Relaxed point defects in Hf4CO (P21/c)

Each is one defect in a periodic cell, named by the atoms that it adds and removes. Nearby atoms may have rearranged, and its site needn't be the most stable one. Unless it was free, the lattice is the bulk crystal's, which may come from another functional.

One interstitial Ga atom (C12GaHf48O12), relaxed in r2SCAN with the lattice free:
73
Lattice="-0.0074 -10.4621 -0.0022 -9.6614 5.2249 5.6622 9.5231 -20.9202 -16.9133" pbc="T T T"
Hf 6.312 -19.511 -15.017
Hf 6.482 -16.832 -13.338
Hf 6.363 -22.178 -13.181
Hf 4.72 -24.932 -12.196
Hf 1.48 -24.805 -12.195
Hf 4.554 -19.803 -12.186
O 3.131 -23.541 -11.282
O 3.091 -18.292 -11.255
Hf 4.775 -22.272 -10.365
Hf 1.549 -22.127 -10.395
Hf 1.49 -16.918 -10.367
Hf 4.598 -16.926 -10.249
Hf -0.149 -19.67 -9.372
Hf -0.071 -14.422 -9.418
Hf 3.116 -14.274 -9.365
Hf 3.056 -19.512 -9.336
O 1.533 -20.918 -8.463
O 1.537 -15.687 -8.462
C -1.644 -13.091 -8.492
C -1.718 -18.298 -8.449
C 4.718 -18.283 -8.432
Hf -0.042 -17.101 -7.559
Hf 0.018 -11.862 -7.588
Hf 3.222 -11.704 -7.551
Hf 3.145 -16.952 -7.506
Hf -1.524 -14.449 -6.676
Hf -1.709 -19.564 -6.561
Hf 1.584 -14.456 -6.557
Hf 1.525 -9.247 -6.529
O -0.017 -13.083 -5.669
O -0.064 -18.295 -5.644
C -3.29 -15.673 -5.628
Ga -3.294 -13.076 -5.631
C -3.298 -10.476 -5.634
Hf -1.654 -16.905 -4.73
Hf 1.654 -11.818 -4.729
Hf -1.48 -11.571 -4.738
Hf 1.594 -6.569 -4.729
Hf -0.044 -14.281 -3.733
Hf -3.289 -9.197 -3.743
Hf -0.044 -9.038 -3.73
Hf -3.408 -14.543 -3.585
O -1.639 -10.444 -2.821
C -4.869 -7.851 -2.813
O -1.627 -5.23 -2.823
Hf -3.238 -11.863 -1.907
Hf 0.014 -11.716 -1.923
Hf -3.212 -6.647 -1.896
Hf 0.016 -6.489 -1.91
Hf -1.637 -9.241 -0.932
Hf -4.88 -9.12 -0.919
Hf -1.639 -3.994 -0.925
Hf -4.901 -3.868 -0.877
C -6.464 -10.46 0.027
C 0.008 -10.456 -0.04
O -3.225 -7.87 -0.002
C -6.46 -5.23 0.011
O -3.224 -2.584 -0.008
Hf -1.548 -6.586 0.867
Hf -4.811 -6.46 0.914
Hf -1.57 -1.335 0.908
Hf -4.812 -1.214 0.921
Hf -6.47 -9.201 1.91
Hf -6.466 -3.965 1.9
Hf -3.237 -3.808 1.885
C -8.059 -7.846 2.825
O -4.823 -5.224 2.812
C -8.055 -2.614 2.826
O -4.81 -0.01 2.81
Hf -6.413 -6.636 3.72
Hf -6.405 -1.416 3.719
Hf -8.103 1.364 4.719
C -9.65 0.001 5.641
